Relaxed structures: P-1 HfZrO4(001) [baddeleyite (001)] on R-3m BaSiF6(10-10)

2 cells of HfZrO4(001) on 1 of BaSiF6(10-10), with [1-10] along [0001]; the film is strained by −2.1% and −4.9% in the plane and +3.5% along its normal. The learned potential PET-MAD placed the film on the substrate, for up to three pairs of terminations. DFT then relaxed up to 6 Å on each side of the interface, with the rest of the substrate held and the rest of the film rigid, and the same atoms of each slab alone.

The strained slab of P-1 HfZrO4(001) [baddeleyite (001)] alone (16 Hf, 64 O and 16 Zr atoms), relaxed in r2SCAN+rVV10:
96
Lattice="6.9385 0 0 0 7.1311 0 0 0 34.56" pbc="T T F"
O 0.714 1.514 6.74
O 4.19 5.082 6.739
O 4.033 1.693 6.948
O 0.57 5.254 6.948
Zr 5.907 1.493 7.662
Zr 2.444 5.056 7.662
Hf 2.322 1.561 7.935
Hf 5.798 5.128 7.935
O 5.945 3.235 8.539
O 2.476 6.8 8.539
O 2.034 3.424 8.838
O 5.503 6.99 8.838
O 0.554 1.381 9.398
O 4.023 4.947 9.397
O 3.564 1.607 9.783
O 0.095 5.173 9.784
Hf 0.334 3.208 10.301
Hf 3.803 6.774 10.3
Zr 3.614 3.398 10.694
Zr 0.144 6.964 10.694
O 5.536 3.168 11.217
O 2.067 6.734 11.217
O 5.243 0.205 11.666
O 1.774 3.771 11.666
O 0.441 1.654 12.034
O 3.91 5.22 12.034
O 3.619 2.308 12.6
O 0.15 5.874 12.6
Zr 5.556 1.963 13.02
Zr 2.087 5.529 13.02
Hf 1.841 2.197 13.452
Hf 5.31 5.763 13.452
O 2.196 0.236 13.839
O 5.665 3.801 13.839
O 4.998 0.487 14.428
O 1.529 4.052 14.428
O 0.096 1.903 14.726
O 3.565 5.469 14.726
O 2.901 2.157 15.313
O 6.37 5.723 15.313
Hf 3.254 0.193 15.702
Hf 6.723 3.759 15.702
Zr 6.477 0.429 16.136
Zr 3.007 3.995 16.136
O 1.474 0.085 16.553
O 4.944 3.65 16.553
O 4.644 0.774 17.146
O 1.174 4.34 17.146
O 6.809 2.226 17.419
O 3.339 5.792 17.419
O 3.042 2.917 18.008
O 6.511 6.482 18.008
Zr 4.979 2.571 18.429
Zr 1.509 6.137 18.429
Hf 1.264 2.806 18.861
Hf 4.733 6.371 18.861
O 1.619 0.844 19.248
O 5.088 4.41 19.248
O 4.421 1.095 19.837
O 0.952 4.661 19.837
O 6.457 2.512 20.135
O 2.988 6.077 20.135
O 2.324 2.766 20.721
O 5.793 6.331 20.721
Hf 2.677 0.802 21.111
Hf 6.146 4.367 21.111
Zr 5.899 1.038 21.544
Zr 2.43 4.604 21.544
O 0.897 0.693 21.962
O 4.367 4.258 21.962
O 4.077 1.349 22.53
O 0.607 4.915 22.53
O 6.209 2.802 22.892
O 2.74 6.367 22.892
O 2.451 3.401 23.347
O 5.92 6.967 23.347
Zr 4.375 3.172 23.875
Zr 0.906 6.737 23.875
Hf 0.71 3.362 24.259
Hf 4.179 6.927 24.259
O 0.937 1.398 24.788
O 4.406 4.963 24.788
O 3.946 1.623 25.164
O 0.477 5.189 25.164
O 5.936 3.145 25.718
O 2.466 6.71 25.718
O 2.023 3.335 26.024
O 5.492 6.9 26.024
Hf 2.176 1.44 26.626
Hf 5.645 5.006 26.626
Zr 5.533 1.515 26.895
Zr 2.064 5.08 26.895
O 0.463 1.327 27.624
O 3.932 4.892 27.624
O 3.79 1.491 27.826
O 0.32 5.056 27.826

The interface (9 Ba, 54 F, 16 Hf, 64 O, 9 Si and 16 Zr atoms), relaxed in r2SCAN+rVV10:
168
Lattice="6.9385 0 0 0 7.1311 0 0 0 56" pbc="T T F"
F 4.619 7.128 7.171
F 6.694 1.175 7.829
F 6.703 5.965 7.83
Si 5.69 0.002 8.465
Ba 2.178 0.002 8.646
F 4.68 1.203 9.192
F 4.688 5.926 9.194
F 0.153 3.567 9.294
F 2.195 2.389 9.831
F 2.198 4.743 9.83
F 6.655 0.005 9.909
Si 1.205 3.567 10.575
Ba 4.721 3.567 10.61
F 2.455 0 11.332
F 0.265 2.373 11.333
F 0.264 4.763 11.332
F 2.275 3.567 11.893
F 4.457 1.182 12.009
F 4.459 5.947 12.01
Si 3.466 0 12.704
Ba 6.924 0.003 12.671
F 2.47 1.187 13.386
F 4.782 3.566 13.388
F 2.47 5.944 13.386
F 4.469 0 14.072
F 6.782 2.378 14.074
F 6.782 4.753 14.074
Ba 2.313 3.566 14.759
Si 5.782 3.566 14.759
F 0.157 0 15.447
F 4.782 2.378 15.445
F 4.782 4.753 15.445
F 2.156 1.187 16.133
F 6.782 3.566 16.131
F 2.156 5.944 16.133
Si 1.156 0 16.818
Ba 4.626 0 16.818
F 0.157 1.187 17.504
F 2.47 3.566 17.505
F 0.157 5.944 17.504
F 2.156 0 18.189
F 4.469 2.378 18.191
F 4.469 4.753 18.191
Ba 0 3.566 18.877
Si 3.469 3.566 18.877
F 4.783 0 19.564
F 2.47 2.378 19.562
F 2.47 4.753 19.562
F 6.782 1.187 20.25
F 4.469 3.566 20.248
F 6.782 5.944 20.25
Si 5.786 0.01 20.936
Ba 2.315 7.121 20.939
F 4.775 1.197 21.6
F 0.06 3.427 21.737
F 4.799 5.958 21.65
F 2.051 4.671 22.17
F 6.798 0.034 22.294
F 2.086 2.293 22.453
Ba 4.554 3.568 23.04
Si 1.119 3.566 23.061
F 0.105 4.794 23.666
F 2.69 6.805 23.689
F 0.15 2.45 23.908
F 4.695 1.031 24.26
F 2.171 3.76 24.33
F 4.616 5.821 24.691
Ba 0.208 7.113 25.022
Si 3.614 0.01 25.063
F 2.635 1.301 25.387
F 2.621 6.176 26.056
F 4.592 0.218 26.491
O 0.241 0.23 27.58
O 4.072 4.587 27.822
O 0.373 3.957 27.876
O 2.737 1.354 28.139
Hf 3.632 6.458 28.344
Hf 0.653 2.035 28.581
Zr 0.127 5.72 28.783
Zr 3.784 2.924 28.967
O 5.637 2.214 29.225
O 2.085 5.845 29.355
O 5.19 6.53 29.58
O 1.815 2.962 30.022
O 0.527 0.767 30.298
O 3.928 4.3 30.519
O 3.695 1.413 30.747
O 0.107 5.017 30.754
Zr 5.615 1.069 31.177
Zr 2.087 4.697 31.304
Hf 1.95 1.352 31.694
Hf 5.368 4.822 31.787
O 5.712 2.868 32.113
O 2.221 6.507 32.123
O 5.07 6.735 32.606
O 1.601 3.198 32.692
O 0.189 1.023 33.012
O 3.631 4.609 33.061
O 2.998 1.275 33.586
O 6.467 4.841 33.586
Hf 6.82 2.877 33.975
Hf 3.351 6.442 33.975
Zr 3.105 3.113 34.408
Zr 6.574 6.678 34.408
O 5.041 2.768 34.826
O 1.572 6.333 34.826
O 1.272 3.458 35.418
O 4.741 7.023 35.418
O 6.906 1.344 35.691
O 3.437 4.909 35.691
O 3.139 2.034 36.281
O 6.609 5.6 36.281
Zr 5.076 1.689 36.702
Zr 1.607 5.255 36.702
Hf 1.361 1.923 37.133
Hf 4.83 5.489 37.133
O 5.185 3.527 37.52
O 1.716 7.093 37.52
O 4.518 0.213 38.11
O 1.049 3.779 38.11
O 6.554 1.63 38.408
O 3.085 5.195 38.408
O 2.421 1.884 38.994
O 5.89 5.449 38.994
Hf 6.243 3.485 39.383
Hf 2.774 7.051 39.383
Zr 5.997 0.156 39.817
Zr 2.527 3.721 39.817
O 4.464 3.376 40.235
O 0.995 6.942 40.235
O 4.164 0.501 40.827
O 0.695 4.066 40.827
O 6.329 1.952 41.1
O 2.859 5.518 41.1
O 2.562 2.643 41.69
O 6.032 6.208 41.69
Zr 4.499 2.298 42.111
Zr 1.03 5.863 42.111
Hf 0.784 2.532 42.542
Hf 4.253 6.098 42.542
O 1.139 0.57 42.929
O 4.608 4.136 42.929
O 3.981 0.808 43.49
O 0.512 4.374 43.49
O 6.011 2.254 43.886
O 2.541 5.82 43.886
O 1.97 2.497 44.334
O 5.439 6.063 44.334
Hf 2.202 0.549 44.82
Hf 5.671 4.114 44.82
Zr 5.483 0.724 45.22
Zr 2.014 4.289 45.22
O 0.479 0.481 45.786
O 3.948 4.046 45.786
O 3.678 0.98 46.15
O 0.209 4.546 46.15
O 5.723 2.481 46.71
O 2.254 6.047 46.71
O 2.023 2.944 46.997
O 5.493 6.51 46.997
Zr 3.889 2.79 47.67
Zr 0.42 6.356 47.67
Hf 0.334 2.904 47.909
Hf 3.804 6.469 47.909
O 0.506 1.012 48.603
O 3.975 4.578 48.603
O 3.821 1.114 48.81
O 0.352 4.68 48.81

The strained slab of P-1 HfZrO4(001) [baddeleyite (001)] alone (16 Hf, 64 O and 16 Zr atoms), relaxed in r2SCAN+rVV10:
96
Lattice="6.9385 0 0 0 7.1311 0 0 0 34.56" pbc="T T F"
O 0.135 0.19 6.751
O 0.395 3.843 6.865
O 2.879 1.375 7.018
O 4.206 4.94 6.973
Hf 0.604 1.977 7.596
Zr 0.052 5.611 7.749
Zr 3.795 3.133 7.832
Hf 3.634 6.752 7.838
O 5.537 2.21 8.232
O 2.017 5.847 8.412
O 5.339 6.394 8.939
O 1.951 2.881 8.969
O 0.475 0.866 9.392
O 3.92 4.242 9.544
O 3.609 0.964 9.595
O 0.128 4.752 9.716
Zr 5.58 1.094 10.237
Zr 2.067 4.653 10.315
Hf 1.945 1.315 10.713
Hf 5.379 4.884 10.757
O 5.592 2.875 11.155
O 2.123 6.462 11.17
O 1.589 3.166 11.689
O 5.064 6.754 11.673
O 0.173 1.035 12.02
O 3.621 4.614 12.062
O 2.983 1.273 12.591
O 6.453 4.839 12.591
Hf 6.806 2.875 12.981
Hf 3.337 6.44 12.981
Zr 3.09 3.111 13.414
Zr 6.559 6.676 13.414
O 5.026 2.766 13.832
O 1.557 6.331 13.832
O 1.257 3.456 14.424
O 4.726 7.021 14.424
O 6.891 1.342 14.697
O 3.422 4.907 14.697
O 3.125 2.032 15.287
O 6.594 5.598 15.287
Zr 5.061 1.687 15.708
Zr 1.592 5.253 15.708
Hf 1.347 1.921 16.139
Hf 4.816 5.487 16.139
O 5.17 3.525 16.526
O 1.701 7.091 16.526
O 4.504 0.211 17.116
O 1.034 3.777 17.116
O 6.54 1.628 17.414
O 3.07 5.193 17.414
O 2.406 1.882 18
O 5.876 5.447 18
Hf 6.229 3.483 18.389
Hf 2.76 7.049 18.389
Zr 5.982 0.154 18.823
Zr 2.513 3.719 18.823
O 4.449 3.374 19.241
O 0.98 6.94 19.241
O 4.149 0.499 19.833
O 0.68 4.064 19.833
O 6.314 1.95 20.106
O 2.845 5.516 20.106
O 2.548 2.641 20.696
O 6.017 6.206 20.696
Zr 4.484 2.296 21.116
Zr 1.015 5.861 21.116
Hf 0.769 2.53 21.548
Hf 4.239 6.096 21.548
O 1.124 0.568 21.935
O 4.593 4.134 21.935
O 3.966 0.806 22.496
O 0.497 4.372 22.496
O 5.996 2.252 22.891
O 2.527 5.818 22.891
O 1.955 2.495 23.34
O 5.425 6.061 23.34
Hf 2.187 0.547 23.825
Hf 5.656 4.112 23.825
Zr 5.468 0.722 24.226
Zr 1.999 4.287 24.226
O 0.464 0.479 24.791
O 3.934 4.044 24.791
O 3.664 0.978 25.156
O 0.195 4.544 25.156
O 5.708 2.479 25.716
O 2.239 6.045 25.716
O 2.009 2.942 26.003
O 5.478 6.508 26.003
Zr 3.875 2.788 26.676
Zr 0.406 6.354 26.676
Hf 0.32 2.902 26.915
Hf 3.789 6.467 26.915
O 0.492 1.01 27.608
O 3.961 4.576 27.608
O 3.806 1.112 27.816
O 0.337 4.678 27.816
